Relaxed point defects in Na2PSe2S (C2/m)

Each is one defect in a periodic cell, named by the atoms that it adds and removes. Nearby atoms may have rearranged, and its site needn't be the most stable one. Unless it was free, the lattice is the bulk crystal's, which may come from another functional.

P in place of one S atom (Na16P9S7Se16, charge -3), loosely relaxed in r2SCAN+rVV10:
48
Lattice="-5.7201 -5.8673 7.4272 -5.7201 5.8673 7.4272 -7.8749 -5.8673 -7.2117" pbc="T T T"
Na -5.68 -4.162 -3.642
Se -4.746 -1.961 -2.244
Se -7.913 -4.188 -1.62
Se -11.156 -1.81 -1.613
S -11.656 -5.849 -1.488
Na -6.651 -1.778 -0.033
Na -10.215 -7.815 0.151
Na -10.196 -3.915 0.221
Na -13.738 -9.971 0.44
P -3.219 0.285 1.187
P -6.827 -5.873 1.268
P -13.618 -5.802 1.359
P -10.292 -0.071 1.355
S -8.777 -5.882 1.826
Se -5.768 -4.036 1.829
Se -8.942 -1.793 1.815
Se -2.379 -1.764 1.778
S -5.228 0.182 1.835
Se -12.623 -3.908 1.871
Se -12.479 -7.551 1.97
P -12.233 -0.226 1.97
Na -4.569 -1.819 3.663
Na -8.019 -4.003 3.847
Na -14.87 -3.719 3.848
Na -4.568 2.024 3.822
Na -11.199 -2.113 3.888
Na -14.596 -7.638 3.97
S -7.326 -6.058 5.633
Se -6.828 1.758 5.64
S -13.977 -5.702 5.828
Se -10.188 -4.109 5.751
Se -6.755 -1.873 5.761
Se -17.091 -4.078 5.892
Se -13.536 -1.906 5.884
S -10.549 -0.103 5.9
P -9.311 -6.145 6.341
P -5.726 -0.014 6.305
P -12.502 -0.061 6.431
P -15.908 -5.834 6.497
Na -9.243 2.1 7.306
Na -5.807 4.013 7.302
Na -12.448 -4.014 7.597
Na -9.042 -2.104 7.69
S -7.687 0.081 9.145
Se -14.852 -4.094 9.276
Se -11.477 -1.799 9.343
Se -7.893 -3.889 9.828
Na -13.811 -2.073 11.126

P in place of one S atom (Na16P9S7Se16, charge -2, atomic moments summing to 0.6 μB), relaxed in r2SCAN+rVV10:
48
Lattice="-5.7201 -5.8673 7.4272 -5.7201 5.8673 7.4272 -7.8749 -5.8673 -7.2117" pbc="T T T"
Na -5.658 -4.074 -3.627
Se -4.612 -1.916 -2.002
Se -7.902 -4.152 -1.622
Se -11.166 -1.839 -1.606
S -11.648 -5.847 -1.497
Na -6.741 -1.846 0.001
Na -10.217 -7.812 0.15
Na -10.193 -3.921 0.237
Na -13.629 -9.915 0.372
P -3.331 0.124 1.206
P -6.832 -5.872 1.265
P -13.608 -5.813 1.367
P -10.31 -0.049 1.364
S -8.776 -5.888 1.84
Se -5.781 -4.036 1.828
Se -2.368 -1.806 1.759
S -5.3 0.047 1.821
Se -12.623 -3.921 1.889
Se -8.986 -1.784 1.851
Se -12.497 -7.588 1.98
P -12.255 -0.154 1.97
Na -4.55 -1.919 3.719
Na -8.038 -3.905 3.796
Na -4.575 1.991 3.789
Na -14.673 -7.717 3.933
Na -14.824 -3.793 3.886
Na -11.244 -2.05 3.859
S -7.266 -5.919 5.67
Se -6.826 1.759 5.653
S -13.965 -5.773 5.834
Se -10.203 -4.065 5.776
Se -6.737 -1.869 5.757
Se -17.046 -4.089 5.858
Se -13.543 -1.889 5.868
S -10.557 -0.067 5.875
P -9.22 -5.993 6.322
P -5.715 -0.01 6.305
P -12.508 -0.048 6.421
P -15.901 -5.859 6.494
Na -5.761 4.023 7.303
Na -9.196 1.983 7.391
Na -12.494 -4.017 7.612
Na -9.067 -1.984 7.604
S -7.68 0.056 9.156
Se -14.869 -4.07 9.29
Se -11.46 -1.788 9.327
Se -7.991 -3.949 9.553
Na -13.77 -2.038 11.151

Se in place of one Na atom (Na15P8S8Se17, charge +1), loosely relaxed in r2SCAN+rVV10:
48
Lattice="-5.7201 -5.8673 7.4272 -5.7201 5.8673 7.4272 -7.8749 -5.8673 -7.2117" pbc="T T T"
Na -5.55 -3.899 -3.521
Se -4.493 -1.799 -1.74
S -11.721 -5.954 -1.575
Se -7.841 -4.016 -1.621
Se -11.423 -1.778 -1.388
Na -6.739 -1.882 0.127
Na -10.098 -7.712 0.223
Na -10.202 -4.036 0.157
Na -13.494 -1.768 0.639
P -3.397 0 1.121
P -13.752 -6.011 1.158
P -6.765 -5.884 1.238
P -10.137 -0.074 1.497
Se -12.76 -8.045 1.641
S -5.311 0.135 1.746
Se -5.618 -4.114 1.815
Se -2.439 -1.834 1.81
S -8.682 -5.844 1.902
Se -9.026 -1.911 1.891
Se -12.399 -4.629 2.128
S -11.991 -0.116 2.253
Na -4.728 -1.899 3.67
Na -4.533 2.027 3.73
Na -14.774 -3.899 3.772
Na -7.707 -3.971 3.915
Na -14.904 -7.793 3.989
Na -11.179 -2.065 3.964
Se -7.191 -1.148 5.06
Se -10.099 -4.099 5.683
Se -13.587 -1.789 5.748
S -7.112 -6.018 5.778
S -14.196 -5.711 5.835
S -10.572 -0.01 5.805
Se -6.523 2.188 5.911
Se -17.202 -3.995 6.11
P -5.81 0.136 6.106
P -9.071 -5.918 6.286
P -12.514 0.016 6.382
P -16.038 -5.89 6.656
Se -5.742 -3.861 7.315
Na -9.089 -1.906 7.319
Na -9.098 1.891 7.337
Na -12.507 -3.949 7.446
Se -7.983 -4.03 9.06
S -7.768 -0.071 9.055
Se -11.432 -1.858 9.189
Se -14.767 -4.102 9.358
Na -13.612 -2.08 11.201

Se in place of one Na atom (Na15P8S8Se17, charge +3), loosely relaxed in r2SCAN+rVV10:
48
Lattice="-5.7201 -5.8673 7.4272 -5.7201 5.8673 7.4272 -7.8749 -5.8673 -7.2117" pbc="T T T"
Na -5.606 -3.91 -3.496
Se -4.28 -1.776 -1.725
Se -7.853 -4.032 -1.627
Se -11.339 -1.802 -1.559
S -11.637 -5.941 -1.544
Na -10.144 -3.986 0.128
Na -6.797 -1.847 0.1
Se -13.589 -9.723 0.211
Na -10.074 -7.7 0.158
P -3.283 -0.004 1.131
P -6.804 -5.848 1.242
P -13.658 -5.962 1.334
P -10.295 0.066 1.323
Se -12.574 -7.925 1.784
S -8.743 -5.841 1.844
Se -5.743 -4.03 1.831
Se -2.258 -1.803 1.764
S -12.292 0.105 1.845
S -5.177 0.149 1.799
Se -9.313 -1.773 1.931
Se -12.363 -4.41 2.06
Na -4.548 -1.971 3.613
Na -7.988 -3.906 3.7
Na -14.701 -3.841 3.833
Na -4.618 2.029 3.799
Na -11.417 -1.914 3.905
Na -14.77 -7.84 4.019
Se -6.954 1.453 5.574
Se -10.117 -4.031 5.737
S -7.024 -5.758 5.796
S -14.143 -5.721 5.833
Se -6.744 -2.058 5.848
Se -13.571 -1.802 5.788
S -10.572 0.025 5.79
Se -17.173 -3.996 5.978
P -9.023 -5.802 6.31
P -5.656 -0.094 6.304
P -12.512 0.019 6.39
P -16.037 -5.87 6.503
Na -5.721 3.811 7.422
Na -12.516 -3.936 7.521
Na -9.241 -1.832 7.472
Na -9.173 1.879 7.506
Se -7.86 -3.997 9.077
S -7.678 -0.074 9.179
Se -14.913 -4.033 9.322
Se -11.466 -1.803 9.269
Na -13.617 -1.915 11.159

Se in place of one Na atom (Na15P8S8Se17, charge -1), loosely relaxed in r2SCAN+rVV10:
48
Lattice="-5.7201 -5.8673 7.4272 -5.7201 5.8673 7.4272 -7.8749 -5.8673 -7.2117" pbc="T T T"
Na -5.938 -3.807 -3.602
Se -4.496 -1.82 -1.891
Se -8.012 -4.196 -1.717
S -11.547 -5.916 -1.547
Se -11.294 -1.593 -1.265
Na -6.871 -1.966 -0.052
Na -10.145 -3.968 0.183
Na -10.167 -7.646 0.33
P -3.382 -0.13 1.056
P -6.722 -5.875 1.245
P -13.633 -5.851 1.262
P -10.159 0.105 1.48
Se -2.448 -2.025 1.626
Se -5.685 -4.005 1.723
S -5.309 -0.081 1.704
Se -12.67 -7.693 1.871
S -8.654 -5.852 1.899
Se -12.486 -4.087 1.914
S -12.148 0.023 1.897
Se -9.091 -1.731 1.985
Na -4.285 1.835 3.64
Na -4.517 -1.984 3.692
Na -7.878 -3.887 3.774
Na -14.755 -4.093 3.873
Na -11.434 -2.025 3.855
Se -15.821 -8.165 4.33
Se -6.563 1.884 5.55
Se -6.762 -1.738 5.58
S -7.172 -5.939 5.667
Se -10.134 -4.051 5.729
S -10.598 -0.068 5.732
Se -13.548 -1.93 5.919
Se -16.86 -3.848 5.989
S -13.899 -5.693 6.066
P -9.133 -5.93 6.224
P -5.617 0.026 6.21
P -12.522 -0.049 6.407
P -15.78 -5.601 6.691
Na -9.11 1.855 7.152
Na -5.722 -3.961 7.283
Na -9.026 -1.919 7.511
Na -5.811 3.941 7.508
Na -12.438 -3.91 7.737
S -7.702 0.167 8.91
Se -7.933 -4.269 9.035
Se -11.305 -1.733 9.39
Se -14.914 -3.954 9.608
Na -13.569 -1.98 11.206

Se in place of one Na atom (Na15P8S8Se17, charge -3), loosely relaxed in r2SCAN+rVV10:
48
Lattice="-5.7201 -5.8673 7.4272 -5.7201 5.8673 7.4272 -7.8749 -5.8673 -7.2117" pbc="T T T"
Na -6.077 -3.538 -3.776
Se -8.094 -3.965 -1.94
Se -4.545 -1.966 -1.87
S -11.602 -5.808 -1.726
Se -11.596 -1.648 -1.209
Na -10.032 -7.655 -0.186
Na -6.888 -2.013 -0.083
Na -10.125 -3.903 0.095
Na -13.759 -1.793 0.548
P -3.475 -0.076 1.108
P -13.453 -5.791 1.243
P -10.291 0.105 1.383
Se -12.19 -7.513 1.571
S -5.462 -0.143 1.663
S -8.7 -6.046 1.831
Se -5.76 -4.15 1.823
Se -2.556 -2.017 1.766
Se -12.405 -3.994 1.936
Se -9.101 -1.662 1.939
S -12.193 0.057 2.086
Na -4.699 -1.943 3.658
Na -7.963 -4.119 3.788
Se -14.746 -8.191 3.896
Na -14.754 -3.915 3.892
Na -11.209 -1.937 3.924
Na -4.127 2.324 3.917
Se -6.814 -1.665 5.637
S -7.217 -6.046 5.744
Se -6.611 1.983 5.682
Se -10.164 -4.152 5.759
Se -13.354 -2.023 5.814
Se -17.102 -3.997 5.855
S -10.45 -0.143 5.923
S -14.121 -5.767 5.986
P -5.628 0.106 6.191
P -9.189 -6.064 6.302
P -16.053 -5.793 6.547
P -12.438 -0.08 6.472
Na -9.117 1.824 7.339
Na -5.789 -3.904 7.483
Na -12.525 -4.049 7.678
Na -9.025 -2.014 7.659
P -12.447 -0.198 8.706
S -7.509 0.099 9.016
Se -15.03 -3.884 9.32
Se -7.816 -3.956 9.523
Se -11.373 -1.966 9.453
Na -13.685 -2.143 11.216

Se in place of one Na atom (Na15P8S8Se17, charge +2, atomic moments summing to 0.7 μB), loosely relaxed in r2SCAN+rVV10:
48
Lattice="-5.7201 -5.8673 7.4272 -5.7201 5.8673 7.4272 -7.8749 -5.8673 -7.2117" pbc="T T T"
Na -5.608 -3.928 -3.548
Se -4.371 -1.79 -1.738
S -11.665 -5.866 -1.557
Se -7.858 -4.046 -1.646
Se -11.319 -1.831 -1.476
Na -10.112 -7.743 0.125
Na -6.766 -1.858 0.056
Na -10.137 -3.997 0.181
Na -13.505 -1.944 0.397
P -3.345 -0.008 1.129
P -6.792 -5.869 1.22
P -13.697 -5.985 1.256
P -10.198 -0.026 1.413
Se -12.684 -8.002 1.691
S -8.728 -5.886 1.834
Se -5.729 -4.056 1.819
Se -2.319 -1.796 1.791
S -5.239 0.138 1.795
Se -9.052 -1.812 1.905
Se -12.374 -4.525 2.118
S -12.104 -0.094 2.073
Na -7.93 -3.976 3.739
Na -4.592 -1.938 3.676
Na -14.741 -3.867 3.817
Na -4.609 2.084 3.785
Na -11.235 -1.991 3.919
Na -14.798 -7.79 4.004
Se -6.923 -1.65 5.512
Se -10.127 -4.058 5.733
S -7.074 -5.851 5.795
S -14.16 -5.699 5.84
Se -13.538 -1.812 5.753
S -10.555 0.029 5.787
Se -6.783 1.885 5.767
Se -17.237 -4.047 6.043
P -5.721 0.051 6.215
P -9.056 -5.853 6.302
P -12.499 0.014 6.366
P -16.036 -5.879 6.575
Se -5.86 -3.886 7.415
Na -9.202 -1.834 7.415
Na -12.529 -3.943 7.515
Na -9.163 1.887 7.469
Se -7.945 -3.989 9.056
S -7.717 -0.065 9.127
Se -11.445 -1.818 9.236
Se -14.867 -4.053 9.332
Na -13.637 -2.001 11.152

Se in place of one Na atom (Na15P8S8Se17, charge -2, atomic moments summing to 0.6 μB), loosely relaxed in r2SCAN+rVV10:
48
Lattice="-5.7201 -5.8673 7.4272 -5.7201 5.8673 7.4272 -7.8749 -5.8673 -7.2117" pbc="T T T"
Na -5.643 -4.007 -3.522
Se -7.999 -3.944 -2.007
Se -4.548 -1.801 -1.892
S -11.607 -5.891 -1.621
Se -11.384 -1.687 -1.491
Na -6.901 -1.92 -0.125
Na -10.107 -3.947 0.003
Na -10.13 -7.741 0.076
Na -13.68 -9.814 0.369
P -3.432 -0.058 1.129
P -6.765 -5.949 1.262
P -13.527 -5.775 1.299
P -10.262 0.022 1.336
Se -5.793 -4.031 1.75
Se -2.449 -1.979 1.672
S -5.41 -0.14 1.721
S -8.728 -5.924 1.836
Se -12.397 -7.55 1.862
Se -12.403 -3.982 1.854
Se -9.135 -1.781 1.867
S -12.184 -0.024 1.984
Na -4.589 -2.029 3.672
Na -4.55 1.87 3.681
Na -7.965 -3.957 3.787
Se -14.751 -8.137 3.893
Na -14.757 -3.821 3.89
Na -11.323 -2.024 3.908
Se -6.698 1.842 5.619
S -7.191 -5.919 5.737
Se -6.775 -1.785 5.713
Se -10.131 -4.035 5.828
Se -17.11 -3.991 5.935
Se -13.464 -1.981 5.904
S -10.503 -0.145 5.866
S -14.043 -5.642 5.975
P -5.654 0.021 6.242
P -9.153 -5.948 6.318
P -15.978 -5.776 6.494
P -12.484 -0.06 6.451
Na -9.181 1.886 7.286
Na -5.792 4.002 7.488
Na -12.453 -3.977 7.726
Na -9.014 -1.93 7.698
S -7.589 0.218 9.028
Se -14.942 -4.022 9.385
Se -11.364 -1.797 9.475
Se -7.921 -3.951 9.581
Na -13.679 -1.988 11.216

Se in place of one P atom (Na16P7S8Se17, charge -1), loosely relaxed in r2SCAN+rVV10:
48
Lattice="-5.7201 -5.8673 7.4272 -5.7201 5.8673 7.4272 -7.8749 -5.8673 -7.2117" pbc="T T T"
Na -5.621 -3.868 -3.571
Se -7.893 -3.684 -1.824
Se -4.469 -1.8 -1.653
S -11.621 -5.862 -1.546
Se -11.334 -1.795 -1.533
Na -10.099 -7.771 0.077
Na -10.101 -3.967 0.094
Na -6.795 -1.896 0.153
Na -13.606 -9.848 0.251
Na -13.606 -1.874 0.255
P -3.407 0.005 1.204
P -13.56 -5.868 1.32
P -10.235 0.002 1.327
P -6.752 -5.854 1.411
Se -2.336 -1.802 1.789
S -5.34 0.007 1.819
Se -12.495 -7.669 1.906
Se -12.503 -4.065 1.909
Se -9.154 -1.809 1.907
S -12.165 0.005 1.947
S -8.731 -5.862 1.958
Se -5.7 -4.012 2.014
Na -7.972 -3.878 3.841
Na -4.505 -1.963 3.774
Na -4.515 1.979 3.764
Na -14.82 -7.748 3.86
Na -14.826 -4.007 3.857
Na -11.345 -1.995 3.857
Se -13.635 -2.18 5.565
Se -6.752 -1.811 5.694
S -10.374 0.003 5.653
Se -6.752 1.819 5.7
S -7.167 -5.866 5.766
Se -10.188 -4.065 5.77
S -14.025 -5.874 5.905
Se -17.057 -4.088 5.889
Se -12.574 -0.002 6.212
P -5.687 0.003 6.267
P -9.106 -5.865 6.359
P -15.952 -5.873 6.483
Na -9.172 -1.864 7.464
Na -9.167 1.868 7.47
Na -12.519 -3.957 7.557
S -7.644 -0.005 9.101
Se -8.056 -4.051 9.21
Se -14.87 -4.055 9.328
Se -11.427 -1.84 9.422
Na -13.69 -1.989 11.263

Se in place of one P atom (Na16P7S8Se17, charge -3), loosely relaxed in r2SCAN+rVV10:
48
Lattice="-5.7201 -5.8673 7.4272 -5.7201 5.8673 7.4272 -7.8749 -5.8673 -7.2117" pbc="T T T"
Se -8.635 -5.8 -2.753
Se -7.505 -3.91 -1.853
Se -11.233 -1.791 -1.586
Se -4.519 -1.849 -1.611
S -11.677 -5.832 -1.548
Na -9.948 -4.05 -0.1
Na -13.655 -9.867 0.339
Na -10.188 -7.713 0.271
Na -13.602 -1.89 0.261
Na -6.784 -1.923 0.258
P -6.903 -5.877 1.044
P -3.447 -0.038 1.184
P -10.165 -0.016 1.295
P -13.514 -5.834 1.406
Se -9.228 -1.902 1.84
Se -2.442 -1.903 1.77
S -5.387 0.026 1.81
S -8.856 -5.733 1.877
Se -5.749 -4.091 1.941
Se -12.378 -4.042 1.901
Se -12.509 -7.662 2.042
S -12.089 0.071 1.951
Na -4.673 -2.012 3.748
Na -4.714 2.005 3.744
Na -7.953 -3.93 3.843
Na -11.644 -1.939 3.901
Na -14.602 -7.821 4.035
Na -14.792 -3.814 3.957
Na -10.8 1.368 4.186
Se -9.965 -3.112 5.834
Se -13.806 -1.943 5.783
S -10.131 -0.719 5.813
Se -6.827 1.804 5.785
S -7.201 -5.895 5.852
S -13.972 -5.775 5.884
Se -17.093 -4.071 5.947
Se -6.761 -1.854 5.864
P -9.207 -5.769 6.339
P -5.728 -0.012 6.346
P -15.922 -5.831 6.46
Na -9.295 1.618 7.44
Na -12.274 -3.798 7.488
Na -9.159 -1.771 8.103
Se -14.701 -4.13 9.299
S -7.558 0.11 9.313
Se -8.061 -4.142 9.361
Se -11.674 -1.843 9.528
Na -13.888 -1.752 11.227

Se in place of one P atom (Na16P7S8Se17, charge -2, atomic moments summing to 0.6 μB), loosely relaxed in r2SCAN+rVV10:
48
Lattice="-5.7201 -5.8673 7.4272 -5.7201 5.8673 7.4272 -7.8749 -5.8673 -7.2117" pbc="T T T"
Na -5.536 -4.137 -3.434
Se -8.648 -5.876 -2.721
Se -7.781 -3.902 -1.739
Se -4.485 -1.835 -1.611
Se -11.306 -1.736 -1.561
S -11.724 -5.863 -1.525
Na -10.018 -7.66 0.138
Na -10.089 -4.016 0.054
Na -13.585 -9.839 0.301
Na -6.757 -1.989 0.252
Na -13.605 -1.896 0.268
P -6.774 -5.85 1.062
P -10.194 -0.006 1.314
P -3.422 -0.022 1.263
P -13.576 -5.85 1.409
Se -2.372 -1.854 1.826
S -8.739 -5.813 1.863
Se -9.158 -1.847 1.875
S -12.132 -0.01 1.916
S -5.356 -0.023 1.865
Se -12.491 -7.655 1.98
Se -5.737 -4.054 2.032
Se -12.484 -4.034 1.951
Na -7.959 -3.958 3.816
Na -4.629 -2.054 3.806
Na -4.651 2.025 3.765
Na -14.709 -7.813 3.978
Na -14.691 -3.865 3.998
Na -11.267 -1.887 3.956
Se -13.493 -1.954 5.725
S -10.167 -0.047 5.75
S -7.198 -5.901 5.837
Se -6.838 -1.826 5.802
Se -6.837 1.826 5.762
S -13.955 -5.856 5.92
Se -10.153 -4.022 5.85
Se -16.968 -4.002 5.955
P -5.779 0.011 6.347
P -9.141 -5.884 6.415
P -15.908 -5.837 6.479
Na -9.25 1.82 7.55
Na -12.474 -3.92 7.683
Na -9.241 -1.823 7.651
Se -8.067 -4.077 9.284
S -7.625 0.032 9.284
Se -14.846 -4.065 9.353
Se -11.52 -1.823 9.46
Na -13.768 -1.856 11.191

Se in place of one P atom (Na16P7S8Se17, charge -4, atomic moments summing to 0.6 μB), loosely relaxed in r2SCAN+rVV10:
48
Lattice="-5.7201 -5.8673 7.4272 -5.7201 5.8673 7.4272 -7.8749 -5.8673 -7.2117" pbc="T T T"
Se -8.499 -5.922 -2.427
Se -7.365 -3.546 -1.853
Se -4.58 -1.684 -1.663
S -11.668 -5.807 -1.563
Se -11.241 -1.836 -1.572
Na -9.742 -4.099 -0.22
Na -10.183 -7.685 0.214
Na -6.755 -1.914 0.308
Na -13.665 -9.852 0.369
P -6.853 -5.873 1.082
P -3.408 -0.016 1.169
P -10.213 -0.045 1.302
P -13.529 -5.817 1.356
Se -2.449 -1.929 1.692
Se -9.258 -1.923 1.84
S -5.349 0.044 1.81
S -8.813 -5.745 1.909
Se -12.411 -4.025 1.861
S -12.142 0.013 1.935
Se -12.515 -7.631 1.999
Se -5.707 -4.096 2.023
Na -7.929 -3.897 3.846
Na -4.582 -1.978 3.757
Na -4.665 2.02 3.758
Na -14.907 -3.87 3.877
Na -14.611 -7.774 4.009
Na -11.724 -1.944 3.992
Na -10.922 1.313 4.199
Se -6.849 1.81 5.734
S -7.173 -5.843 5.848
Se -13.862 -2.29 5.803
Se -6.721 -1.86 5.825
S -10.133 -0.711 5.798
S -14.033 -5.772 5.902
Se -17.189 -4.13 5.943
Se -9.916 -3.214 5.858
P -9.18 -5.692 6.335
P -5.73 0.005 6.3
P -15.96 -5.851 6.466
Na -9.409 1.651 7.342
Na -5.748 3.983 7.429
Na -12.273 -3.785 7.548
Na -9.165 -1.792 8.064
S -7.587 0.098 9.234
Se -14.788 -4.145 9.332
Se -8.033 -4.15 9.396
Se -11.631 -1.829 9.596
Na -13.877 -1.752 11.269

Se in place of one S atom (Na16P8S7Se17, charge -2), relaxed in r2SCAN+rVV10:
48
Lattice="-5.7201 -5.8673 7.4272 -5.7201 5.8673 7.4272 -7.8749 -5.8673 -7.2117" pbc="T T T"
Na -5.687 -3.852 -3.459
Se -11.003 -1.786 -1.67
Se -4.494 -1.817 -1.628
S -11.629 -5.873 -1.529
Se -7.909 -4.058 -1.54
Na -7.024 -1.767 0.117
Na -13.409 -9.947 0.168
Na -10.197 -7.844 0.199
Na -10.198 -3.9 0.19
Na -13.407 -1.795 0.167
P -3.433 -0.001 1.195
P -13.594 -5.868 1.321
P -6.847 -5.868 1.295
P -10.621 -0.002 1.328
Se -2.372 -1.828 1.728
Se -5.791 -4.033 1.847
S -5.355 -0.002 1.844
Se -12.525 -7.691 1.886
S -8.784 -5.867 1.888
Se -12.524 -4.047 1.887
Se -9.35 -1.79 2.03
Se -12.656 -0.004 2.437
Na -8.085 -3.786 3.734
Na -14.698 -7.879 3.806
Na -14.705 -3.849 3.803
Na -4.444 -2.094 3.824
Na -4.442 2.084 3.823
Na -11.406 -2.021 3.971
S -13.592 -5.862 5.31
S -7.218 -5.868 5.695
Se -6.749 -1.835 5.698
Se -6.75 1.829 5.694
Se -16.724 -4.082 5.761
Se -10.21 -4.047 5.806
Se -13.628 -1.813 5.891
S -10.593 -0.002 5.872
P -9.141 -5.868 6.345
P -5.693 -0.003 6.262
P -15.404 -5.867 6.408
P -12.542 -0.001 6.452
Na -9.139 -1.879 7.485
Na -9.142 1.884 7.476
Na -12.742 -4.1 7.552
S -7.669 0.002 9.1
Se -8.09 -4.043 9.16
Se -11.508 -1.832 9.28
Se -15.066 -4.084 9.463
Na -13.804 -2.074 11.165

S in place of one Na atom (Na15P8S9Se16, charge +1), relaxed in r2SCAN+rVV10:
48
Lattice="-5.7201 -5.8673 7.4272 -5.7201 5.8673 7.4272 -7.8749 -5.8673 -7.2117" pbc="T T T"
Na -5.617 -3.793 -3.797
S -9.359 -3.165 -2.603
Se -4.523 -1.766 -1.695
S -11.65 -5.838 -1.506
Se -7.473 -3.644 -1.525
Se -10.907 -2.059 -1.471
Na -10.309 -7.826 0.113
Na -10.279 -4.181 0.43
Na -6.682 -1.62 0.361
P -3.418 0.081 1.151
P -13.677 -5.903 1.342
P -6.809 -5.883 1.274
P -10.128 -0.018 1.278
Se -5.701 -4.088 1.808
Se -2.497 -1.803 1.793
S -12.093 0.007 1.762
S -5.346 0.25 1.777
Se -12.576 -7.69 1.871
S -8.737 -5.924 1.883
Se -9.12 -1.842 1.904
Se -12.631 -4.071 1.981
Na -4.645 -1.765 3.703
Na -4.473 2.031 3.73
Na -14.839 -4.069 3.793
Na -7.876 -3.932 3.804
Na -11.452 -1.969 3.783
Se -6.824 -1.715 5.6
Se -13.831 -1.521 5.613
S -7.17 -5.906 5.73
Se -17.006 -4.299 5.707
Se -10.125 -4.01 5.662
S -10.661 0.032 5.733
Se -6.708 1.909 5.68
S -13.797 -5.828 5.818
P -9.122 -5.849 6.302
P -5.721 0.048 6.281
P -15.675 -5.834 6.438
P -12.547 -0.01 6.426
Na -5.735 -3.919 7.312
Na -12.521 -3.826 7.362
Na -9.087 1.887 7.4
Na -9.082 -1.891 7.461
Na -5.874 3.964 7.561
Se -7.971 -4.042 9.125
S -7.739 -0.032 9.09
Se -11.469 -1.843 9.199
Se -14.782 -4.068 9.256
Na -13.677 -2.032 11.24

S in place of one Na atom (Na15P8S9Se16, charge +3), loosely relaxed in r2SCAN+rVV10:
48
Lattice="-5.7201 -5.8673 7.4272 -5.7201 5.8673 7.4272 -7.8749 -5.8673 -7.2117" pbc="T T T"
Na -5.595 -3.897 -3.498
Se -4.323 -1.783 -1.718
Se -7.857 -4.026 -1.628
S -11.626 -5.952 -1.525
Se -11.341 -1.804 -1.542
Na -10.146 -3.982 0.137
Na -6.799 -1.833 0.085
Na -10.044 -7.711 0.177
Na -13.597 -1.937 0.224
P -3.265 0.007 1.1
P -6.801 -5.842 1.242
P -13.67 -5.983 1.33
P -10.272 0.064 1.357
Se -12.627 -8.014 1.705
S -8.74 -5.829 1.839
Se -5.744 -4.02 1.827
Se -2.263 -1.803 1.755
S -5.151 0.159 1.794
Se -9.269 -1.786 1.919
S -12.251 0.116 1.887
Se -12.336 -4.514 2.119
Na -4.535 -1.971 3.605
Na -7.997 -3.899 3.705
Na -14.7 -3.834 3.823
Na -4.606 2.032 3.801
Na -11.398 -1.877 3.888
Na -14.785 -7.838 4.034
Se -6.976 1.356 5.517
Se -10.156 -4.034 5.718
S -7.061 -5.754 5.753
S -14.173 -5.707 5.836
Se -13.567 -1.801 5.781
S -10.577 0.036 5.796
Se -6.69 -2.144 5.928
Se -17.191 -3.976 6.024
P -9.039 -5.804 6.278
P -5.643 -0.112 6.306
P -12.518 0.023 6.39
P -16.056 -5.861 6.535
S -5.721 -3.77 7.423
Na -12.516 -3.942 7.514
Na -9.269 -1.844 7.459
Na -9.168 1.89 7.495
Se -7.848 -3.976 9.042
S -7.689 -0.083 9.161
Se -14.873 -4.036 9.339
Se -11.474 -1.802 9.274
Na -13.635 -1.88 11.17

S in place of one Na atom (Na15P8S9Se16, charge -1), loosely relaxed in r2SCAN+rVV10:
48
Lattice="-5.7201 -5.8673 7.4272 -5.7201 5.8673 7.4272 -7.8749 -5.8673 -7.2117" pbc="T T T"
Na -5.636 -3.922 -3.605
S -10.336 -2.636 -2.579
Se -4.557 -1.707 -1.838
Se -7.714 -4.12 -1.683
S -11.667 -6.133 -1.524
Na -10.235 -4.04 -0.223
Na -6.834 -1.916 0.051
Na -13.52 -1.906 0.232
Na -10.14 -7.637 0.582
P -3.342 -0.121 1.106
P -6.724 -5.854 1.256
P -10.196 0.023 1.281
P -13.624 -5.878 1.353
Se -2.411 -2.035 1.613
Se -9.316 -1.943 1.68
S -5.298 -0.068 1.703
Se -12.36 -4.14 1.846
Se -5.572 -4.067 1.751
S -12.142 0.091 1.847
S -8.66 -5.689 1.861
Se -12.705 -7.731 1.988
Na -4.6 -2.069 3.691
Na -4.43 1.704 3.696
Na -7.854 -3.79 3.757
Na -11.455 -2.021 3.808
Na -14.638 -3.864 3.859
Se -17.285 -6.824 5.394
Se -6.59 1.856 5.62
S -7.144 -5.929 5.668
Se -6.959 -1.743 5.704
Se -10.026 -3.947 5.807
S -10.491 -0.213 5.793
S -13.928 -5.766 5.881
Se -13.629 -1.818 5.933
Se -16.742 -3.59 6.077
P -9.087 -5.87 6.272
P -5.706 -0.045 6.283
P -12.421 -0.057 6.411
P -15.813 -5.513 6.465
Na -9.09 1.839 7.168
Na -5.73 -3.929 7.311
Na -12.444 -3.964 7.553
Na -9 -1.943 7.832
S -7.669 0.209 9.116
Se -7.9 -4.321 9.244
Se -11.481 -1.822 9.393
Se -14.704 -4.217 9.521
Na -13.734 -1.924 11.199

S in place of one Na atom (Na15P8S9Se16, charge -3), loosely relaxed in r2SCAN+rVV10:
48
Lattice="-5.7201 -5.8673 7.4272 -5.7201 5.8673 7.4272 -7.8749 -5.8673 -7.2117" pbc="T T T"
Na -5.948 -3.693 -3.696
Se -8.132 -3.892 -2.024
Se -4.537 -1.917 -1.854
S -11.598 -5.851 -1.684
Se -11.574 -1.674 -1.305
Na -10.053 -7.689 -0.123
Na -6.903 -1.992 -0.105
Na -10.138 -3.911 0.044
Na -13.65 -9.778 0.315
Na -13.739 -1.829 0.476
P -3.431 -0.019 1.135
P -13.462 -5.817 1.286
P -10.29 0.063 1.348
Se -12.21 -7.537 1.666
S -5.421 -0.085 1.703
S -8.706 -6.003 1.828
Se -5.763 -4.107 1.8
Se -2.526 -1.982 1.752
Se -12.408 -4.003 1.924
Se -9.119 -1.715 1.907
S -12.196 0.018 2.041
Na -4.675 -1.95 3.657
Na -7.961 -4.067 3.786
Na -4.249 2.169 3.841
S -14.745 -8.253 3.897
Na -14.756 -3.906 3.894
Na -11.243 -1.947 3.922
S -7.214 -6.004 5.749
Se -6.801 -1.714 5.67
Se -6.629 1.923 5.67
Se -10.15 -4.103 5.785
Se -13.388 -1.983 5.825
Se -17.1 -4.005 5.867
S -10.492 -0.088 5.879
S -14.112 -5.772 5.955
P -5.627 0.062 6.228
P -9.18 -6.019 6.325
P -12.482 -0.023 6.448
P -16.046 -5.819 6.505
Na -9.114 1.834 7.345
Na -12.518 -4.031 7.663
Na -9.013 -1.991 7.694
P -12.459 -0.153 8.685
S -7.519 0.092 9.054
Se -15.009 -3.942 9.329
Se -11.385 -1.918 9.441
Se -7.773 -3.887 9.606
Na -13.687 -2.091 11.217
